Relaxed structures: Pnma ThSe2(001) on Pnnm In4Te3(100)

2 cells of ThSe2(001) on 1 of In4Te3(100), with [010] along [001]; the film is strained by +3.7% and +0.4% in the plane and −1.5% along its normal. The learned potential PET-MAD placed the film on the substrate, for up to three pairs of terminations. DFT then relaxed up to 6 Å on each side of the interface, with the rest of the substrate held and the rest of the film rigid, and the same atoms of each slab alone.

The interface (32 In, 40 Se, 24 Te and 20 Th atoms), relaxed in r2SCAN+rVV10:
116
Lattice="4.45 0 0 0 15.7779 0 0 0 60.48" pbc="T T F"
Te 0.011 1.457 6.555
Te 4.395 6.567 6.958
Te 0.019 11.995 7
In 2.164 8.26 7.726
In 2.206 2.698 7.763
In 2.762 14.669 7.76
In 2.252 10.992 8.477
In 2.682 5.177 9.019
In 2.378 1.448 10.53
Te 0.124 3.666 10.798
Te 0.016 14.301 10.81
In 2.187 7.253 10.898
Te 4.439 9.05 10.969
In 2.235 12.361 10.956
In 0 4.5 13.437
Te 2.225 1.207 13.519
Te 2.225 6.371 13.633
In 0 15.196 13.556
Te 2.225 11.444 13.677
In 0 9.024 14.092
In 0 12.879 15.108
In 0 2.899 15.752
In 0 6.754 16.768
Te 2.225 4.334 17.183
Te 2.225 9.407 17.227
In 0 0.582 17.304
Te 2.225 14.571 17.341
In 0 11.277 17.423
In 2.225 3.388 19.854
Te 0 6.682 19.936
Te 0 1.518 20.05
In 2.225 8.471 19.973
Te 0 12.223 20.094
In 2.225 14.643 20.509
In 2.225 10.788 21.525
In 2.225 4.99 22.169
In 2.225 1.135 23.185
Te 0 3.555 23.6
Te 0 14.259 23.644
In 2.225 7.307 23.721
Te 0 9.096 23.758
In 2.225 12.389 23.84
Te 2.227 1.271 26.303
In 0 4.489 26.307
In 0.003 15.274 26.332
Te 2.226 6.371 26.475
Te 2.221 11.401 26.481
In 4.445 8.975 27.013
In 4.439 12.923 27.837
In 0.017 2.954 28.673
Te 2.23 14.443 29.769
In 0.005 0.436 30.002
Te 2.25 9.835 30.008
Te 2.24 4.081 30.167
In 0.104 7.261 30.512
In 0.029 11.742 30.515
Se 0.015 1.089 32.582
Se 0.018 8.792 32.89
Th 2.239 2.983 33.215
Th 2.243 10.715 33.229
Se 2.239 6.007 33.333
Se 2.245 13.826 33.402
Se 0.014 3.859 34.791
Se 0.018 11.702 34.785
Th 0.015 6.794 35.169
Th 0.022 14.617 35.158
Se 2.24 1.133 35.594
Se 2.243 9.043 35.698
Se 2.24 5.044 37.156
Se 2.239 12.945 37.152
Th 0.015 2.819 37.517
Th 0.015 10.708 37.517
Se 0.016 7.659 37.985
Se 0.016 15.547 37.985
Se 2.239 1.936 39.213
Se 2.239 9.825 39.213
Th 2.24 6.773 39.687
Th 2.24 14.662 39.687
Se 0.015 4.559 40.056
Se 0.015 12.448 40.056
Se 0.016 0.615 41.617
Se 0.016 8.504 41.617
Th 2.242 2.834 41.986
Th 2.242 10.723 41.986
Se 2.241 5.88 42.462
Se 2.241 13.769 42.462
Se 0.018 3.713 43.689
Se 0.018 11.602 43.689
Th 0.016 6.77 44.155
Th 0.016 14.659 44.155
Se 2.243 1.092 44.527
Se 2.243 8.981 44.527
Se 2.241 5.036 46.094
Se 2.241 12.925 46.094
Th 0.015 2.819 46.465
Th 0.015 10.708 46.465
Se 0.016 7.659 46.933
Se 0.016 15.547 46.933
Se 2.239 1.936 48.161
Se 2.239 9.825 48.161
Th 2.24 6.773 48.635
Th 2.24 14.662 48.635
Se 0.012 4.552 48.999
Se 0.012 12.441 48.999
Se 0.028 0.693 50.576
Se 0.028 8.582 50.576
Th 2.264 2.91 51.046
Th 2.264 10.799 51.046
Se 2.244 5.799 51.332
Se 2.244 13.688 51.332
Se 0.035 3.644 52.868
Th 0.016 6.845 52.881
Se 0.035 11.533 52.868
Th 0.016 14.734 52.881
Se 2.243 0.378 53.964
Se 2.243 8.267 53.964

The slab of Pnnm In4Te3(100) alone (32 In and 24 Te atoms), relaxed in r2SCAN+rVV10:
56
Lattice="4.45 0 0 0 15.7779 0 0 0 38.4" pbc="T T F"
Te 0.011 1.457 7.113
Te 4.395 6.567 7.516
Te 0.019 11.995 7.558
In 2.206 2.698 8.321
In 2.164 8.26 8.284
In 2.762 14.669 8.318
In 2.252 10.992 9.035
In 2.682 5.177 9.576
In 2.378 1.448 11.088
Te 0.124 3.666 11.356
Te 0.016 14.301 11.368
In 2.187 7.253 11.456
Te 4.439 9.05 11.527
In 2.235 12.361 11.514
In 0 4.5 13.995
Te 2.225 1.207 14.077
In 0 15.196 14.114
Te 2.225 6.371 14.191
Te 2.225 11.444 14.235
In 0 9.024 14.65
In 0 12.879 15.666
In 0 2.899 16.31
In 0 6.754 17.326
Te 2.225 4.334 17.741
Te 2.225 9.407 17.785
In 0 0.582 17.861
Te 2.225 14.571 17.899
In 0 11.277 17.98
In 2.225 3.388 20.412
Te 0 6.682 20.494
In 2.225 8.471 20.531
Te 0 1.518 20.608
Te 0 12.223 20.652
In 2.225 14.643 21.067
In 2.225 10.788 22.083
In 2.225 4.99 22.727
In 2.225 1.135 23.743
Te 0 3.555 24.158
Te 0 14.259 24.202
In 2.225 7.307 24.279
Te 0 9.096 24.316
In 2.225 12.389 24.398
Te 2.224 1.15 26.873
In 0.035 4.429 26.895
In 0.017 15.13 26.923
Te 2.275 6.39 27
Te 2.097 11.516 27.027
In 4.255 9.3 27.322
In 3.949 13.043 28.794
In 0.018 3.196 29.454
In 0.705 6.832 29.895
In 0.086 0.419 30.085
In 0.02 10.575 30.118
Te 2.242 4.23 30.908
Te 2.305 14.516 30.878
Te 2.22 9.294 31.285

The strained slab of Pnma ThSe2(001) alone (40 Se and 20 Th atoms), relaxed in r2SCAN+rVV10:
60
Lattice="4.45 0 0 0 15.7779 0 0 0 35.84" pbc="T T F"
Se 0.017 1.341 7.102
Se 0.017 9.237 7.094
Th 2.243 2.809 8.11
Th 2.242 10.7 8.109
Se 2.243 5.928 8.165
Se 2.243 13.818 8.165
Se 0.017 3.776 9.69
Se 0.017 11.666 9.69
Th 0.019 6.673 9.982
Th 0.02 14.563 9.981
Se 2.242 1.02 10.428
Se 2.242 8.909 10.425
Se 2.238 5.035 12.006
Se 2.238 12.924 12.006
Th 0.014 2.8 12.371
Th 0.014 10.689 12.371
Se 0.015 7.64 12.839
Se 0.015 15.529 12.839
Se 2.238 1.918 14.067
Se 2.238 9.806 14.067
Th 2.239 6.754 14.541
Th 2.239 14.643 14.541
Se 0.013 4.54 14.91
Se 0.013 12.429 14.91
Se 0.015 0.596 16.471
Se 0.015 8.485 16.471
Th 2.24 2.815 16.84
Th 2.24 10.704 16.84
Se 2.24 5.862 17.316
Se 2.24 13.751 17.316
Se 0.017 3.695 18.543
Se 0.017 11.584 18.543
Th 0.015 6.751 19.009
Th 0.015 14.64 19.009
Se 2.241 1.073 19.381
Se 2.241 8.962 19.381
Se 2.24 5.017 20.948
Se 2.24 12.906 20.948
Th 0.014 2.8 21.32
Th 0.014 10.689 21.32
Se 0.015 7.64 21.787
Se 0.015 15.529 21.787
Se 2.238 1.918 23.015
Se 2.238 9.806 23.015
Th 2.239 6.754 23.489
Th 2.239 14.643 23.489
Se 0.01 4.534 23.853
Se 0.01 12.423 23.853
Se 0.027 0.675 25.43
Se 0.027 8.564 25.43
Th 2.263 2.891 25.9
Th 2.263 10.78 25.9
Se 2.243 5.78 26.186
Se 2.243 13.669 26.186
Se 0.034 3.626 27.722
Th 0.015 6.827 27.735
Se 0.034 11.514 27.722
Th 0.015 14.716 27.735
Se 2.241 0.36 28.818
Se 2.241 8.249 28.818

The interface (32 In, 40 Se, 24 Te and 20 Th atoms), relaxed in r2SCAN+rVV10:
116
Lattice="4.45 0 0 0 15.7779 0 0 0 61.44" pbc="T T F"
In 0.001 3.001 6.719
In 0.008 6.773 8.127
In 4.436 0.456 8.469
Te 2.225 4.327 8.502
Te 2.228 9.935 8.493
Te 2.208 14.164 8.593
In 0.001 11.837 9.03
In 2.219 8.676 11.127
In 2.216 3.445 11.188
Te 4.447 6.878 11.235
Te 4.443 1.554 11.323
Te 4.447 12.405 11.792
In 2.223 14.876 11.764
In 2.225 10.788 12.915
In 2.225 4.99 13.559
In 2.225 1.135 14.575
Te 0 3.555 14.991
Te 0 14.259 15.034
In 2.225 7.307 15.111
Te 0 9.096 15.148
In 2.225 12.389 15.23
Te 2.225 1.207 17.743
In 0 4.5 17.662
In 0 15.196 17.781
Te 2.225 6.371 17.857
Te 2.225 11.444 17.901
In 0 9.024 18.316
In 0 12.879 19.332
In 0 2.899 19.976
In 0 6.754 20.992
Te 2.225 4.334 21.408
In 0 0.582 21.528
Te 2.225 9.407 21.452
In 0 11.277 21.647
Te 2.225 14.571 21.565
In 2.225 3.388 24.079
Te 0 6.682 24.16
In 2.225 8.471 24.198
Te 0 1.518 24.274
Te 0 12.223 24.318
In 2.225 14.643 24.733
In 2.225 10.788 25.75
In 2.225 4.99 26.393
In 2.253 1.304 27.353
Te 0.004 3.583 27.809
Te 0.019 14.286 27.927
In 2.165 7.253 27.993
In 2.252 12.392 28.046
Te 4.393 9.07 28.101
In 0.077 15.162 30.644
Te 2.051 11.271 30.654
Te 2.284 1.186 30.823
Te 2.089 6.515 30.757
In 4.298 4.235 30.869
In 4.352 8.631 31.05
In 4.105 12.775 31.987
Se 0.149 2.95 33.62
Se 0.122 10.922 33.806
Th 2.345 8.867 33.89
Th 2.372 1.141 34.13
Se 2.353 13.792 34.092
Se 2.373 5.822 34.207
Se 0.12 7.986 35.528
Se 0.15 0.036 35.614
Th 0.15 5.031 35.956
Th 0.118 12.904 36.051
Se 2.337 10.605 36.447
Se 2.37 2.77 36.545
Se 2.361 14.578 37.948
Se 2.35 6.746 37.953
Th 0.131 1.067 38.332
Th 0.131 8.956 38.332
Se 0.132 4.117 38.799
Se 0.132 12.006 38.799
Se 2.355 1.95 40.028
Se 2.355 9.839 40.028
Th 2.356 5.003 40.501
Th 2.356 12.892 40.501
Se 0.13 7.216 40.87
Se 0.13 15.105 40.87
Se 0.132 3.272 42.432
Se 0.132 11.16 42.432
Th 2.358 1.052 42.8
Th 2.358 8.941 42.8
Se 2.357 5.895 43.276
Se 2.357 13.784 43.276
Se 0.134 0.173 44.504
Se 0.134 8.062 44.504
Th 0.132 5.005 44.969
Th 0.132 12.894 44.969
Se 2.358 2.794 45.342
Se 2.358 10.683 45.342
Se 2.357 6.739 46.909
Se 2.357 14.628 46.909
Th 0.131 1.067 47.28
Th 0.131 8.956 47.28
Se 0.132 4.117 47.747
Se 0.132 12.006 47.747
Se 2.355 1.95 48.976
Se 2.355 9.839 48.976
Th 2.356 5.003 49.449
Th 2.356 12.892 49.449
Se 0.128 7.223 49.813
Se 0.128 15.112 49.813
Se 0.144 3.193 51.39
Se 0.144 11.082 51.39
Th 2.38 0.977 51.86
Th 2.38 8.866 51.86
Se 2.36 5.976 52.146
Se 2.36 13.865 52.146
Se 0.151 0.242 53.683
Th 0.132 4.93 53.696
Se 0.151 8.131 53.683
Th 0.132 12.819 53.696
Se 2.358 3.508 54.778
Se 2.358 11.397 54.778

The slab of Pnnm In4Te3(100) alone (32 In and 24 Te atoms), relaxed in r2SCAN+rVV10:
56
Lattice="4.45 0 0 0 15.7779 0 0 0 38.4" pbc="T T F"
In 0.001 3.001 6.821
In 0.008 6.773 8.229
In 4.436 0.456 8.571
Te 2.225 4.327 8.603
Te 2.228 9.935 8.595
Te 2.208 14.164 8.695
In 0.001 11.837 9.132
In 2.219 8.676 11.229
In 2.216 3.445 11.29
Te 4.447 6.878 11.337
Te 4.443 1.554 11.425
Te 4.447 12.405 11.894
In 2.223 14.876 11.865
In 2.225 10.788 13.017
In 2.225 4.99 13.661
In 2.225 1.135 14.677
Te 0 3.555 15.092
Te 0 14.259 15.136
In 2.225 7.307 15.213
Te 0 9.096 15.25
In 2.225 12.389 15.332
Te 2.225 1.207 17.845
In 0 4.5 17.764
In 0 15.196 17.882
Te 2.225 6.371 17.959
Te 2.225 11.444 18.003
In 0 9.024 18.418
In 0 12.879 19.434
In 0 2.899 20.078
In 0 6.754 21.094
Te 2.225 4.334 21.509
In 0 0.582 21.63
Te 2.225 9.407 21.553
In 0 11.277 21.749
Te 2.225 14.571 21.667
In 2.225 3.388 24.181
Te 0 6.682 24.262
In 2.225 8.471 24.299
Te 0 1.518 24.376
Te 0 12.223 24.42
In 2.225 14.643 24.835
In 2.225 10.788 25.851
In 2.225 4.99 26.495
In 2.224 1.321 27.593
Te 4.449 3.592 27.913
In 2.221 7.255 28.116
Te 4.446 9.067 28.117
In 2.22 12.4 28.148
Te 4.446 14.303 28.091
In 4.449 15.663 30.715
Te 2.221 6.303 30.816
Te 2.218 11.218 30.816
In 4.446 4.137 30.878
Te 2.224 1.541 31.028
In 4.446 8.51 31.289
In 4.442 12.954 31.354
